Relaxed structures from a DFT study of a Si dangling bond (backed by three C) near the interface of nitrided SiO2 on the polar faces of 4H-SiC

They can include metastable forms and reference structures, such as a clean host or a free molecule. Learned potentials proposed many of the starting structures, and made any amorphous part.

A reaction's end (C83H4N13O62Si122, charge +1), relaxed in r2SCAN:
284
Lattice="11.0972 0 0 -0.4268 11.089 0 -0.4669 -0.38 26.8402" pbc="T T T"
C 7.987 0.702 0.547
C 2.027 2.059 0.715
C 3.288 7.289 0.694
C 0.21 7.949 0.686
C 10.13 2.94 0.797
C 6.343 6.515 0.755
N 5.006 1.378 0.926
C 1.217 5.058 0.866
N 8.376 8.787 0.889
N 5.407 9.567 0.868
N 2.451 10.251 0.944
N 10.545 10.972 0.9
N 7.096 3.608 0.974
N 4.194 4.285 0.975
N 9.252 5.825 1.009
Si 9.73 1.136 1.306
Si 6.682 1.903 1.349
Si 5.029 7.853 1.277
Si 1.996 8.551 1.329
Si 10.048 9.289 1.292
Si 7.105 10.008 1.252
Si 1.578 0.325 1.358
Si 3.758 2.589 1.359
Si 0.765 3.332 1.423
Si 8.778 4.136 1.428
Si 5.843 4.778 1.434
Si 2.946 5.516 1.425
Si 8.05 7.077 1.401
Si 4.14 10.759 1.359
Si -0.156 6.25 1.464
C 9.685 1.135 3.215
C 6.711 1.858 3.244
C 4.995 7.774 3.199
C 1.994 8.498 3.231
C 10.127 9.24 3.212
C 7.13 10.029 3.187
C 1.58 0.379 3.252
C 3.714 2.592 3.261
C 0.747 3.335 3.293
C 8.833 4.089 3.299
C 5.857 4.829 3.304
C 2.884 5.565 3.296
C -0.117 6.288 3.319
C 7.982 7.058 3.28
C 4.144 10.734 3.251
Si 8.839 10.488 3.841
Si 6.278 0.141 3.874
Si 3.289 0.871 3.888
Si 0.302 1.606 3.881
Si 8.409 2.354 3.885
Si 5.428 3.091 3.896
Si 2.455 3.83 3.91
Si 10.549 4.562 3.918
Si 7.558 5.33 3.918
Si 4.585 6.064 3.902
Si 1.593 6.787 3.904
Si 9.691 7.539 3.902
Si 6.701 8.299 3.856
Si 3.712 9.007 3.859
Si 0.724 9.739 3.87
C 6.278 0.14 5.782
C 3.293 0.875 5.788
C 0.303 1.609 5.778
C 8.414 2.352 5.783
C 5.434 3.096 5.791
C 2.45 3.837 5.8
C 10.55 4.57 5.802
C 7.559 5.326 5.804
C 4.582 6.065 5.796
C 1.59 6.792 5.8
C 9.689 7.538 5.794
C 6.697 8.284 5.772
C 3.713 9.005 5.775
C 0.73 9.737 5.775
C 8.838 10.481 5.755
Si 1.583 0.372 6.392
Si 9.692 1.112 6.386
Si 6.709 1.862 6.409
Si 3.729 2.602 6.405
Si 0.738 3.337 6.402
Si 8.835 4.085 6.4
Si 5.854 4.826 6.416
Si 2.878 5.566 6.411
Si -0.126 6.304 6.403
Si 7.98 7.051 6.412
Si 4.997 7.786 6.41
Si 2.01 8.514 6.416
Si 10.119 9.26 6.403
Si 7.13 10.001 6.398
Si 4.144 10.731 6.405
C 1.586 0.369 8.279
C 9.693 1.108 8.272
C 6.708 1.867 8.306
C 3.734 2.607 8.291
C 0.739 3.34 8.291
C 8.829 4.091 8.279
C 5.85 4.827 8.317
C 2.881 5.568 8.302
C -0.131 6.31 8.287
C 7.982 7.047 8.317
C 4.996 7.782 8.317
C 2.01 8.513 8.328
C 10.122 9.263 8.304
C 7.129 9.998 8.303
C 4.142 10.73 8.314
Si -0.114 -0.102 8.927
Si 7.99 0.636 8.925
Si 5 1.373 8.932
Si 2.036 2.083 8.884
Si 10.096 2.841 8.862
Si 7.135 3.595 8.931
Si 4.146 4.329 8.944
Si 1.165 5.097 8.887
Si 9.272 5.804 8.925
Si 6.274 6.55 8.94
Si 0.292 8.023 8.943
Si 8.417 8.776 8.931
Si 5.423 9.502 8.935
Si 2.43 10.241 8.948
Si 3.293 7.284 8.954
C 10.088 2.841 10.717
C -0.108 -0.093 10.84
C 7.991 0.642 10.828
C 4.994 1.373 10.834
C 2.045 2.073 10.751
C 7.14 3.602 10.833
C 1.168 5.112 10.754
C 9.276 5.8 10.833
C 8.418 8.783 10.832
C 4.147 4.331 10.861
C 6.276 6.552 10.867
C 3.29 7.279 10.899
C 0.279 8.019 10.858
C 5.418 9.495 10.862
C 2.423 10.235 10.866
Si 0.733 3.338 11.154
Si 9.713 1.151 11.434
Si 6.702 1.876 11.441
Si 8.868 4.065 11.439
Si 8.009 7.05 11.427
Si 5 7.773 11.447
Si 7.135 10.013 11.443
Si 1.587 0.402 11.501
Si 3.703 2.603 11.464
Si 5.863 4.814 11.481
Si 2.843 5.535 11.493
Si -0.117 6.278 11.488
Si 1.973 8.508 11.483
Si 10.122 9.287 11.473
Si 4.133 10.743 11.456
C 0.729 3.329 12.881
C 9.727 1.178 13.337
C 6.686 1.879 13.314
C 8.025 7.046 13.293
C 7.121 10.026 13.332
C 4.133 10.728 13.349
C 3.688 2.616 13.379
C 8.9 4.05 13.365
C 5.906 4.819 13.399
C 2.81 5.494 13.432
C -0.122 6.251 13.448
C 1.937 8.491 13.368
C 10.108 9.316 13.387
C 1.588 0.422 13.499
C 4.953 7.718 13.549
Si 0.354 1.843 13.907
Si 8.407 2.358 13.937
Si 2.201 3.727 13.902
Si -0.375 4.382 13.913
Si 7.666 5.323 13.936
Si 3.591 9.055 13.921
Si 6.255 0.164 13.958
Si 3.324 0.903 14.019
Si 5.427 3.11 14.005
Si 9.701 7.582 13.967
Si 6.836 8.298 13.954
Si 8.819 10.57 13.952
Si 4.52 5.866 14.07
Si 1.563 6.734 14.1
Si 0.697 9.76 14.083
H 5.078 7.881 14.651
C 0.731 3.299 15.207
H 6.794 8.286 15.437
O 7.945 5.465 15.547
O 3.451 8.98 15.548
O 3.639 0.965 15.64
O 8.386 2.187 15.575
O 8.553 10.737 15.584
N 6.301 0.398 15.698
O 4.539 5.654 15.71
N 9.498 7.781 15.673
N 5.383 3.092 15.765
N 0.716 9.442 15.826
N 1.636 6.81 15.871
Si 7.924 0.751 16.212
Si 5.057 1.454 16.314
H 0.717 3.271 16.296
Si 2.108 8.457 16.318
Si 8.988 6.324 16.445
O 10.363 5.452 16.698
Si 10.457 8.787 16.714
Si 5.02 4.476 16.761
Si 0.613 6.262 17.192
O 6.133 5.177 17.713
O 0.034 7.696 17.723
O 7.91 0.859 17.786
O 3.924 3.918 17.85
O 8.226 6.78 17.762
O 2.598 8.449 17.83
O 9.735 9.689 17.841
O 4.904 1.504 17.926
Si 6.881 6.349 18.542
O 1.164 5.66 18.61
O 5.961 7.675 18.695
O 0.292 0.633 18.819
Si 3.998 2.578 18.779
O 2.514 1.987 18.983
Si 10.009 10.469 19.233
Si 7.62 0.386 19.301
O 6.032 10.335 19.339
Si 2.474 8.858 19.381
O 2.09 10.426 19.404
Si 1.72 0.737 19.588
O 9.009 -0.229 19.808
Si 5.542 8.831 19.759
O 7.443 5.801 19.941
Si 0.686 6.371 20.039
O 3.953 8.761 20.006
O 7.409 1.742 20.145
O 10.146 6.211 20.116
O 1.432 7.833 20.092
O 4.637 2.802 20.232
O -0.376 9.799 20.563
Si 8.812 5.517 20.765
O 8.934 3.89 20.878
O 1.394 0.865 21.181
O 6.235 8.433 21.154
Si 7.924 2.708 21.356
O 1.199 5.646 21.395
Si 5.135 2.613 21.758
Si 0.203 10.662 21.839
O 6.554 3.384 21.92
O 5.444 1.068 22.159
O 8.576 6.147 22.222
O 7.583 10.424 22.161
O 8.659 1.827 22.503
Si 6.602 9.199 22.516
O 10.517 0.017 22.785
O 3.987 3.115 22.759
O 1.267 9.898 22.794
Si 8.965 0.316 23.008
Si 1.298 5.777 23.002
O 5.3 9.8 23.253
O 2.352 6.918 23.442
Si 5.276 0.231 23.537
Si 7.731 6.61 23.499
O 7.338 8.164 23.467
O 1.834 4.368 23.553
O 6.399 5.703 23.665
O -0.096 6.125 23.73
O 3.714 0.226 23.865
Si 3.187 3.658 24.044
Si 2.036 10.353 24.157
O 8.614 0.001 24.574
O 4.593 7.315 24.7
O 6.134 0.862 24.781
O 4.202 4.677 24.786
Si 5.3 5.859 24.829
O 8.638 6.529 24.814
Si 2.995 7.521 24.789
O 2.575 9.056 24.932
O 1.503 0.125 25.124
O 2.651 2.529 25.073
Si 10.129 6.047 25.093
O -0.055 2.153 25.206
O 8.268 2.363 25.347
Si 7.597 0.862 25.512
O 9.986 4.465 25.461
Si 1.423 1.648 25.676
Si 9.734 2.907 25.816
O 2.527 6.699 26.119
O -0.284 7.142 26.118
O 6.137 5.859 26.207
H 0.795 4.685 26.615

A reaction's end (C83H4N13O62Si122, charge +1), relaxed in r2SCAN:
284
Lattice="11.0972 0 0 -0.4268 11.089 0 -0.4669 -0.38 26.8402" pbc="T T T"
C 7.986 0.701 0.546
C 2.027 2.059 0.715
C 3.287 7.288 0.695
C 0.21 7.948 0.688
C 10.129 2.939 0.798
C 6.342 6.515 0.756
N 5.006 1.378 0.926
C 1.216 5.058 0.866
N 8.375 8.786 0.889
N 5.406 9.566 0.868
N 2.45 10.25 0.944
N 10.544 10.971 0.9
N 7.095 3.608 0.974
N 4.194 4.284 0.975
N 9.251 5.824 1.009
Si 9.729 1.135 1.307
Si 6.682 1.902 1.35
Si 5.028 7.853 1.278
Si 1.995 8.551 1.331
Si 10.047 9.289 1.294
Si 7.104 10.008 1.252
Si 1.577 0.324 1.359
Si 3.757 2.588 1.36
Si 0.764 3.332 1.424
Si 8.777 4.135 1.429
Si 5.843 4.777 1.435
Si 2.945 5.515 1.425
Si 8.05 7.076 1.402
Si 4.14 10.758 1.359
Si -0.157 6.25 1.465
C 9.684 1.134 3.215
C 6.711 1.857 3.244
C 4.995 7.773 3.199
C 1.994 8.497 3.231
C 10.127 9.239 3.212
C 7.13 10.029 3.187
C 1.579 0.378 3.252
C 3.713 2.591 3.261
C 0.746 3.334 3.294
C 8.832 4.088 3.3
C 5.856 4.828 3.304
C 2.883 5.564 3.296
C -0.118 6.287 3.319
C 7.981 7.057 3.281
C 4.143 10.733 3.251
Si 8.839 10.487 3.842
Si 6.277 0.14 3.874
Si 3.288 0.87 3.888
Si 0.301 1.605 3.882
Si 8.408 2.353 3.886
Si 5.427 3.089 3.896
Si 2.454 3.829 3.91
Si 10.548 4.561 3.92
Si 7.558 5.328 3.918
Si 4.584 6.063 3.901
Si 1.592 6.787 3.905
Si 9.691 7.538 3.902
Si 6.7 8.298 3.856
Si 3.711 9.006 3.86
Si 0.723 9.739 3.87
C 6.277 0.138 5.782
C 3.291 0.874 5.788
C 0.301 1.608 5.78
C 8.413 2.351 5.785
C 5.433 3.093 5.79
C 2.448 3.834 5.799
C 10.55 4.569 5.804
C 7.559 5.324 5.804
C 4.581 6.063 5.795
C 1.589 6.791 5.8
C 9.69 7.537 5.794
C 6.696 8.283 5.771
C 3.712 9.004 5.774
C 0.729 9.737 5.774
C 8.838 10.481 5.755
Si 1.583 0.371 6.393
Si 9.691 1.111 6.388
Si 6.708 1.86 6.41
Si 3.728 2.6 6.406
Si 0.737 3.336 6.405
Si 8.835 4.084 6.402
Si 5.853 4.823 6.414
Si 2.877 5.563 6.41
Si -0.126 6.304 6.406
Si 7.98 7.05 6.41
Si 4.995 7.784 6.409
Si 2.009 8.514 6.415
Si 10.119 9.259 6.404
Si 7.13 10 6.397
Si 4.142 10.73 6.404
C 1.586 0.367 8.281
C 9.692 1.107 8.276
C 6.707 1.864 8.308
C 3.733 2.605 8.292
C 0.737 3.339 8.293
C 8.829 4.09 8.283
C 5.849 4.822 8.311
C 2.879 5.564 8.298
C -0.131 6.31 8.291
C 7.983 7.046 8.313
C 4.994 7.779 8.311
C 2.007 8.513 8.323
C 10.122 9.262 8.306
C 7.129 9.997 8.302
C 4.14 10.73 8.31
Si -0.114 -0.103 8.929
Si 7.989 0.633 8.925
Si 4.998 1.369 8.934
Si 2.035 2.082 8.886
Si 10.096 2.84 8.866
Si 7.133 3.594 8.931
Si 4.145 4.328 8.943
Si 1.165 5.097 8.89
Si 9.271 5.805 8.925
Si 6.273 6.546 8.931
Si 3.288 7.281 8.948
Si 0.294 8.024 8.947
Si 8.416 8.775 8.927
Si 5.42 9.499 8.932
Si 2.43 10.238 8.949
C 10.088 2.84 10.722
C -0.108 -0.094 10.843
C 7.991 0.641 10.835
C 4.994 1.369 10.837
C 2.045 2.072 10.754
C 7.14 3.6 10.834
C 1.166 5.111 10.759
C 9.276 5.801 10.842
C 6.276 6.546 10.841
C 8.418 8.782 10.834
C 5.415 9.49 10.846
C 4.147 4.331 10.86
C 3.278 7.273 10.872
C 0.281 8.021 10.865
C 2.424 10.232 10.869
Si 0.734 3.338 11.159
Si 9.715 1.149 11.439
Si 6.698 1.878 11.443
Si 8.866 4.063 11.442
Si 7.997 7.045 11.408
Si 7.125 10.011 11.422
Si 1.591 0.4 11.503
Si 3.704 2.602 11.465
Si 5.863 4.818 11.477
Si 2.846 5.539 11.494
Si -0.116 6.281 11.494
Si 4.983 7.755 11.459
Si 1.984 8.503 11.491
Si 10.125 9.286 11.475
Si 4.136 10.734 11.461
C 0.734 3.335 12.886
C 9.726 1.175 13.343
C 6.686 1.885 13.317
C 8.001 7.058 13.314
C 3.689 2.615 13.379
C 8.902 4.054 13.369
C 5.904 4.831 13.399
C 2.828 5.508 13.439
C 4.972 7.728 13.449
C 1.971 8.489 13.381
C 10.116 9.316 13.393
C 7.112 10.016 13.353
C 4.136 10.718 13.358
C 1.592 0.42 13.502
C -0.13 6.259 13.459
Si 6.699 8.273 13.714
Si 0.362 1.844 13.912
Si 8.407 2.36 13.937
Si 2.213 3.738 13.904
Si -0.372 4.385 13.919
Si 7.654 5.315 13.938
Si 3.671 9.005 13.942
Si 6.241 0.176 13.96
Si 3.33 0.896 14.018
Si 5.42 3.125 14.002
Si 9.692 7.595 13.976
Si 8.825 10.564 13.956
Si 4.551 5.943 14.074
Si 1.57 6.736 14.099
Si 0.723 9.751 14.082
C 0.737 3.302 15.211
O 7.941 5.478 15.548
O 3.638 0.968 15.642
O 8.39 2.193 15.577
O 3.498 8.938 15.567
O 8.533 10.73 15.586
N 6.297 0.407 15.702
O 4.57 5.69 15.714
N 9.467 7.798 15.685
N 5.378 3.106 15.762
H 6.346 8.315 15.768
H 7.112 8.381 15.777
N 0.736 9.425 15.827
N 1.639 6.798 15.875
Si 7.919 0.763 16.212
Si 5.051 1.468 16.313
H 0.723 3.274 16.3
Si 2.136 8.438 16.314
Si 8.991 6.321 16.453
O 10.364 5.452 16.694
Si -0.624 8.787 16.717
Si 5.017 4.494 16.755
Si 0.619 6.256 17.194
O 6.133 5.172 17.727
O 0.024 7.684 17.725
O 7.912 0.866 17.787
O 3.916 3.932 17.842
O 8.219 6.777 17.766
O 2.596 8.421 17.836
O 9.753 9.699 17.836
O 4.906 1.52 17.925
O 1.161 5.656 18.616
Si 6.876 6.346 18.553
O 5.958 7.679 18.69
O 0.281 0.652 18.832
Si 3.994 2.592 18.774
O 2.512 1.99 18.972
Si 10.01 10.476 19.235
Si 7.616 0.385 19.298
O 6.024 10.338 19.325
Si 2.468 8.855 19.378
O 2.075 10.422 19.374
Si 1.721 0.741 19.581
O 8.999 -0.246 19.8
Si 5.536 8.836 19.756
O 7.439 5.811 19.955
Si 0.683 6.37 20.043
O 3.947 8.771 20.007
O 7.408 1.737 20.148
O 10.142 6.211 20.118
O 1.426 7.834 20.096
O 4.628 2.814 20.229
O -0.376 9.806 20.564
Si 8.811 5.516 20.771
O 8.928 3.889 20.872
O 6.238 8.441 21.146
O 1.416 0.861 21.179
Si 7.918 2.709 21.356
O 1.196 5.646 21.399
Si 5.128 2.618 21.755
Si 0.209 10.668 21.839
O 6.548 3.387 21.915
O 5.438 1.073 22.154
O 8.581 6.138 22.232
O 7.591 10.425 22.162
O 8.651 1.832 22.506
Si 6.606 9.202 22.512
O 10.522 0.038 22.777
O 3.98 3.12 22.757
O 1.263 9.897 22.798
Si 8.968 0.323 23.008
Si 1.295 5.779 23.006
O 5.302 9.804 23.246
O 2.351 6.92 23.443
Si 5.276 0.234 23.533
Si 7.731 6.609 23.503
O 7.338 8.162 23.46
O 1.829 4.37 23.559
O 6.398 5.703 23.667
O -0.099 6.129 23.733
O 3.714 0.225 23.864
Si 3.184 3.66 24.046
Si 2.036 10.353 24.159
O 8.619 0.004 24.574
O 4.593 7.316 24.699
O 6.137 0.862 24.776
O 4.201 4.677 24.786
Si 5.298 5.859 24.831
O 8.636 6.534 24.82
Si 2.995 7.522 24.79
O 2.576 9.057 24.933
O 1.503 0.126 25.125
O 2.651 2.528 25.073
Si 10.127 6.049 25.096
O -0.055 2.155 25.206
O 8.268 2.364 25.347
Si 7.598 0.863 25.512
O 9.983 4.466 25.46
Si 1.422 1.648 25.678
Si 9.733 2.908 25.817
O 2.527 6.699 26.119
O -0.284 7.143 26.12
O 6.135 5.859 26.209
H 0.793 4.684 26.616

A reaction's end (C83H4N13O62Si122, charge +1), relaxed in r2SCAN:
284
Lattice="11.0972 0 0 -0.4268 11.089 0 -0.4669 -0.38 26.8402" pbc="T T T"
C 7.986 0.699 0.546
C 2.027 2.056 0.716
C 3.286 7.286 0.695
C 0.209 7.946 0.687
C 10.129 2.937 0.798
C 6.342 6.512 0.756
N 5.006 1.374 0.927
C 1.216 5.055 0.866
N 8.375 8.784 0.89
N 5.406 9.563 0.869
N 2.451 10.247 0.945
N 10.544 10.968 0.9
N 7.095 3.604 0.975
N 4.194 4.281 0.975
N 9.25 5.821 1.01
Si 9.729 1.133 1.306
Si 5.028 7.85 1.277
Si 1.994 8.548 1.33
Si 10.047 9.286 1.293
Si 7.104 10.005 1.252
Si 1.577 0.322 1.359
Si 6.681 1.899 1.35
Si 3.758 2.585 1.36
Si 0.764 3.328 1.424
Si 8.777 4.132 1.43
Si 5.842 4.773 1.435
Si 2.945 5.512 1.424
Si 8.049 7.073 1.402
Si 4.14 10.755 1.36
Si -0.158 6.247 1.464
C 9.684 1.13 3.216
C 6.711 1.852 3.245
C 4.995 7.769 3.199
C 1.993 8.494 3.231
C 10.126 9.236 3.212
C 7.13 10.025 3.188
C 1.579 0.375 3.253
C 3.714 2.587 3.261
C 0.746 3.33 3.294
C 8.832 4.084 3.301
C 5.856 4.824 3.305
C 2.883 5.56 3.296
C -0.119 6.284 3.318
C 7.981 7.054 3.281
C 4.143 10.73 3.252
Si 8.838 10.483 3.843
Si 6.277 0.136 3.876
Si 3.288 0.865 3.889
Si 0.3 1.601 3.883
Si 8.408 2.349 3.887
Si 5.428 3.085 3.897
Si 2.455 3.825 3.909
Si 10.548 4.557 3.919
Si 7.558 5.325 3.918
Si 4.584 6.06 3.901
Si 1.592 6.783 3.904
Si 9.691 7.535 3.901
Si 6.7 8.294 3.856
Si 3.711 9.002 3.86
Si 0.722 9.735 3.87
C 6.277 0.133 5.785
C 3.292 0.869 5.79
C 0.3 1.603 5.781
C 8.413 2.346 5.786
C 5.435 3.088 5.792
C 2.449 3.829 5.798
C 10.55 4.565 5.802
C 7.559 5.321 5.804
C 4.582 6.06 5.795
C 1.589 6.787 5.798
C 9.69 7.534 5.793
C 6.696 8.279 5.772
C 3.712 9 5.774
C 0.727 9.733 5.774
C 8.837 10.476 5.757
Si 1.583 0.367 6.393
Si 9.689 1.106 6.391
Si 6.71 1.854 6.413
Si 3.729 2.596 6.406
Si 0.737 3.331 6.402
Si 8.835 4.08 6.399
Si 5.853 4.819 6.414
Si 2.877 5.559 6.407
Si -0.126 6.301 6.402
Si 7.981 7.047 6.41
Si 4.995 7.781 6.411
Si 2.008 8.51 6.413
Si 10.118 9.254 6.404
Si 7.13 9.995 6.4
Si 4.143 10.724 6.407
C 1.587 0.363 8.281
C 9.689 1.1 8.282
C 6.71 1.856 8.316
C 3.735 2.6 8.292
C 0.738 3.334 8.29
C 8.83 4.085 8.279
C 5.85 4.817 8.309
C 2.879 5.559 8.293
C -0.13 6.307 8.286
C 7.983 7.042 8.314
C 4.994 7.776 8.314
C 2.006 8.51 8.319
C 10.12 9.258 8.309
C 7.129 9.99 8.309
C 4.143 10.723 8.317
Si -0.113 -0.107 8.929
Si 7.988 0.621 8.938
Si 4.998 1.365 8.937
Si 2.036 2.078 8.884
Si 10.096 2.837 8.861
Si 7.134 3.59 8.93
Si 4.145 4.324 8.941
Si 1.165 5.093 8.884
Si 9.272 5.801 8.921
Si 6.273 6.541 8.934
Si 3.285 7.276 8.945
Si 0.294 8.019 8.944
Si 8.415 8.768 8.932
Si 5.423 9.493 8.943
Si 2.431 10.233 8.949
C 10.088 2.836 10.716
C -0.105 -0.096 10.843
C 4.994 1.366 10.84
C 2.046 2.07 10.752
C 7.142 3.595 10.832
C 1.164 5.107 10.75
C 9.277 5.797 10.829
C 6.275 6.54 10.837
C 8.421 8.771 10.848
C 7.989 0.616 10.869
C 4.147 4.328 10.858
C 3.274 7.269 10.857
C 0.282 8.019 10.862
C 5.42 9.48 10.87
C 2.428 10.229 10.869
Si 0.735 3.337 11.153
Si 9.722 1.15 11.432
Si 6.697 1.877 11.443
Si 8.869 4.064 11.432
Si 7.995 7.03 11.417
Si 7.129 9.97 11.44
Si 1.595 0.398 11.502
Si 3.704 2.602 11.464
Si 5.864 4.816 11.475
Si 2.842 5.539 11.484
Si -0.118 6.278 11.486
Si 4.974 7.738 11.47
Si 1.986 8.497 11.486
Si 10.131 9.284 11.474
Si 4.138 10.732 11.466
C 0.739 3.342 12.88
C 9.746 1.209 13.333
C 6.686 1.908 13.315
C 8.01 7.039 13.288
C 3.689 2.618 13.38
C 8.909 4.056 13.357
C 5.903 4.836 13.398
C 2.815 5.505 13.427
C -0.131 6.264 13.448
C 4.932 7.704 13.397
C 1.971 8.49 13.374
C 10.12 9.323 13.392
C 7.119 10.046 13.423
C 4.136 10.721 13.362
C 1.594 0.424 13.502
Si 0.379 1.861 13.91
Si 8.412 2.378 13.933
Si 2.214 3.745 13.898
Si -0.368 4.394 13.911
Si 7.667 5.31 13.933
Si 6.64 8.075 13.946
Si 3.674 8.992 13.94
Si 6.213 0.232 13.964
Si 3.329 0.9 14.022
Si 5.415 3.141 14.005
Si 9.683 7.592 13.972
Si 8.905 10.624 13.953
Si 4.528 5.939 14.062
Si 1.565 6.739 14.094
Si 0.734 9.749 14.084
H 7.192 9.685 14.486
C 0.742 3.313 15.207
H 6.685 8.174 15.427
O 7.951 5.468 15.541
O 3.643 0.974 15.645
O 8.398 2.22 15.573
O 3.497 8.938 15.561
O 8.563 10.774 15.578
N 6.307 0.433 15.703
O 4.541 5.684 15.702
N 9.49 7.798 15.676
N 5.375 3.116 15.764
N 0.746 9.429 15.825
N 1.635 6.798 15.869
Si 7.93 0.794 16.215
Si 5.051 1.483 16.321
H 0.728 3.286 16.296
Si 2.142 8.435 16.312
Si 8.985 6.334 16.446
O 10.357 5.458 16.697
Si -0.616 8.788 16.712
Si 5.007 4.507 16.753
Si 0.614 6.259 17.192
O 6.125 5.19 17.714
O 0.03 7.69 17.726
O 7.921 0.884 17.788
O 3.912 3.939 17.844
O 8.215 6.793 17.757
O 2.604 8.414 17.833
O 9.768 9.712 17.826
O 4.908 1.531 17.931
Si 6.871 6.364 18.541
O 1.16 5.658 18.613
O 5.948 7.687 18.695
O 0.27 0.669 18.843
Si 3.991 2.602 18.779
O 2.512 1.995 18.973
Si 10.01 10.479 19.231
Si 7.617 0.389 19.297
O 6.017 10.352 19.319
Si 2.465 8.859 19.371
O 2.06 10.424 19.35
Si 1.717 0.745 19.579
O 8.992 -0.259 19.792
Si 5.53 8.849 19.753
O 7.438 5.816 19.94
Si 0.683 6.374 20.039
O 3.941 8.791 20.009
O 7.414 1.739 20.15
O 10.142 6.217 20.114
O 1.427 7.838 20.094
O 4.627 2.822 20.233
O -0.376 9.81 20.561
Si 8.807 5.523 20.761
O 8.927 3.896 20.868
O 6.233 8.456 21.144
O 1.427 0.857 21.18
Si 7.921 2.715 21.357
O 1.195 5.65 21.396
Si 5.129 2.622 21.757
Si 0.211 10.668 21.837
O 6.55 3.39 21.916
O 5.438 1.075 22.156
O 8.574 6.144 22.223
O 7.59 10.435 22.163
O 8.657 1.84 22.507
Si 6.605 9.21 22.51
O 10.524 0.041 22.775
O 3.983 3.122 22.762
O 1.262 9.895 22.799
Si 8.97 0.329 23.008
Si 1.295 5.781 23.002
O 5.304 9.808 23.251
O 2.351 6.92 23.444
Si 5.275 0.237 23.534
Si 7.728 6.613 23.497
O 7.339 8.167 23.456
O 1.83 4.372 23.556
O 6.395 5.708 23.665
O -0.099 6.129 23.731
O 3.713 0.226 23.864
Si 3.183 3.662 24.047
Si 2.035 10.353 24.158
O 8.622 0.009 24.574
O 4.592 7.318 24.704
O 6.136 0.866 24.777
O 4.199 4.681 24.788
Si 5.298 5.861 24.831
O 8.634 6.533 24.813
Si 2.994 7.523 24.791
O 2.575 9.058 24.935
O 1.502 0.127 25.124
O 2.649 2.531 25.075
Si 10.126 6.049 25.093
O -0.056 2.155 25.207
O 8.266 2.366 25.35
Si 7.597 0.864 25.511
O 9.982 4.467 25.461
Si 1.422 1.649 25.678
Si 9.732 2.909 25.817
O 2.523 6.699 26.119
O -0.287 7.142 26.119
O 6.136 5.858 26.208
H 0.793 4.681 26.615
